Relaxed structures: Im-3m Li(110) on R-3m B6As(10-11)

6 cells of Li(110) on 2 of B6As(10-11), with [1-1-1] along [1-210]; the film is strained by +1.9% and +1.9% in the plane and −1.4% along its normal. The learned potential PET-MAD placed the film on the substrate, for up to three pairs of terminations. DFT then relaxed up to 6 Å on each side of the interface, with the rest of the substrate held and the rest of the film rigid, and the same atoms of each slab alone.

The interface (As16B96Li30), relaxed in r2SCAN+rVV10:
142
Lattice="-3.5378 5.0061 0 -7.0838 -5.0061 0 0 0 40.96" pbc="T T F"
As -6.36 -0.746 6.555
As -4.587 4.26 6.555
B -7.251 2.381 7.419
B -1.94 2.381 7.419
B -8.611 1.417 7.502
B -3.3 1.417 7.502
B -5.266 -1.924 7.833
B -7.105 0.684 7.834
B -1.794 0.684 7.834
B -3.493 3.082 7.833
B -7.905 -3.062 8.703
B -9.067 -1.422 8.702
B -3.756 -1.422 8.702
B -6.132 1.944 8.703
B -6.189 -3.205 8.786
B -8.625 0.242 8.788
B -3.314 0.242 8.788
B -4.416 1.801 8.786
B -5.207 -1.964 9.601
B -7.126 0.757 9.601
B -1.815 0.757 9.601
B -3.434 3.042 9.601
B -3.649 -2.576 10.062
B -1.876 2.43 10.062
B -5.094 -3.599 10.287
B -3.321 1.407 10.287
As -6.187 -0.618 10.688
As -0.876 -0.618 10.688
As -7.966 -1.876 11.646
As -2.655 -1.876 11.646
B -5.508 -3.893 12.006
B -3.735 1.113 12.006
B -6.973 -4.928 12.26
B -5.2 0.078 12.26
B -7.01 -3.26 12.718
B -8.951 -0.513 12.718
B -3.641 -0.513 12.718
B -5.237 1.746 12.718
B -5.508 -2.73 13.508
B -7.95 0.725 13.508
B -2.639 0.725 13.508
B -3.735 2.276 13.508
B -5.105 -1.017 13.656
B -6.201 0.533 13.656
B -0.89 0.533 13.656
B -3.332 3.989 13.656
B -6.973 -3.234 14.447
B -8.914 -0.487 14.447
B -3.604 -0.487 14.447
B -5.2 1.772 14.447
B -5.414 -3.826 14.904
B -3.641 1.18 14.904
B -6.878 -4.861 15.158
B -5.105 0.145 15.158
As -7.958 -1.871 15.518
As -2.648 -1.871 15.518
As -4.428 -3.129 16.493
As -2.655 1.877 16.493
B -5.508 -0.14 16.853
B -0.198 -0.14 16.853
B -6.973 -1.175 17.107
B -1.662 -1.175 17.107
B -5.414 -1.766 17.564
B -7.01 0.493 17.564
B -1.699 0.493 17.564
B -3.641 3.24 17.564
B -7.281 -3.983 18.355
B -9.723 -0.528 18.355
B -4.412 -0.528 18.355
B -5.508 1.023 18.355
B -6.878 -2.27 18.503
B -7.974 -0.719 18.503
B -2.663 -0.719 18.503
B -5.105 2.736 18.503
B -5.377 -1.74 19.293
B -6.973 0.519 19.293
B -1.662 0.519 19.293
B -3.604 3.266 19.293
B -5.414 -0.073 19.751
B -0.103 -0.073 19.751
B -6.878 -1.108 20.005
B -1.567 -1.108 20.005
As -4.419 -3.123 20.35
As -2.646 1.883 20.35
As -6.196 -4.377 21.328
As -4.422 0.628 21.328
B -7.287 -1.396 21.716
B -5.514 3.609 21.715
B -8.751 -2.43 21.938
B -3.44 -2.431 21.938
B -7.184 -3.035 22.414
B -8.798 -0.751 22.413
B -3.486 -0.752 22.413
B -5.41 1.97 22.413
B -6.219 -1.785 23.227
B -7.296 -0.26 23.225
B -1.985 -0.26 23.226
B -4.446 3.22 23.224
B -4.454 -1.967 23.3
B -6.879 1.465 23.298
B -1.57 1.464 23.3
B -2.682 3.04 23.299
B -7.163 -3.028 24.153
B -8.785 -0.732 24.153
B -3.472 -0.733 24.152
B -5.387 1.976 24.153
B -8.68 -2.38 24.738
B -7.275 -1.386 24.692
B -1.959 -1.385 24.684
B -6.901 2.629 24.744
Li -5.32 -1.839 25.325
Li -7.051 0.607 25.308
Li -1.731 0.601 25.339
Li -3.548 3.177 25.327
As -6.179 -4.359 25.386
As -4.415 0.627 25.387
Li -8.585 -0.996 26.699
Li -5.52 2.287 26.707
Li -7.336 -2.746 26.75
Li -3.24 -0.969 26.761
Li -8.218 1.674 27.316
Li -5.887 -0.364 27.352
Li -2.999 1.641 27.364
Li -3.969 4.686 27.437
Li -5.905 -3.57 29.734
Li -7.674 -1.066 29.734
Li -4.723 -0.232 29.734
Li -1.772 0.602 29.734
Li -6.492 2.271 29.734
Li -3.541 3.105 29.734
Li -8.265 -2.73 32.127
Li -5.315 -1.896 32.127
Li -2.364 -1.062 32.127
Li -10.034 -0.227 32.127
Li -7.083 0.607 32.127
Li -4.133 1.441 32.127
Li -5.921 -3.554 34.468
Li -7.689 -1.051 34.468
Li -4.739 -0.217 34.468
Li -1.788 0.617 34.468
Li -6.508 2.286 34.468
Li -3.557 3.12 34.468

The strained slab of Im-3m Li(110) alone (Li30), relaxed in r2SCAN+rVV10:
30
Lattice="-3.5378 5.0061 0 -7.0838 -5.0061 0 0 0 23.04" pbc="T T F"
Li -5.943 -3.534 6.789
Li -7.712 -1.031 6.789
Li -4.762 -0.196 6.789
Li -1.811 0.638 6.789
Li -6.53 2.307 6.789
Li -3.58 3.141 6.789
Li -8.289 -2.71 9.128
Li -5.338 -1.875 9.128
Li -2.387 -1.041 9.128
Li -10.058 -0.207 9.128
Li -7.107 0.628 9.128
Li -4.156 1.462 9.128
Li -5.926 -3.55 11.517
Li -7.695 -1.047 11.517
Li -4.745 -0.213 11.517
Li -1.794 0.622 11.517
Li -6.513 2.29 11.517
Li -3.563 3.125 11.517
Li -8.287 -2.711 13.91
Li -5.336 -1.877 13.91
Li -2.385 -1.042 13.91
Li -10.056 -0.208 13.91
Li -7.105 0.626 13.91
Li -4.154 1.461 13.91
Li -5.942 -3.535 16.251
Li -7.711 -1.032 16.251
Li -4.76 -0.198 16.251
Li -1.809 0.637 16.251
Li -6.529 2.305 16.251
Li -3.578 3.14 16.251
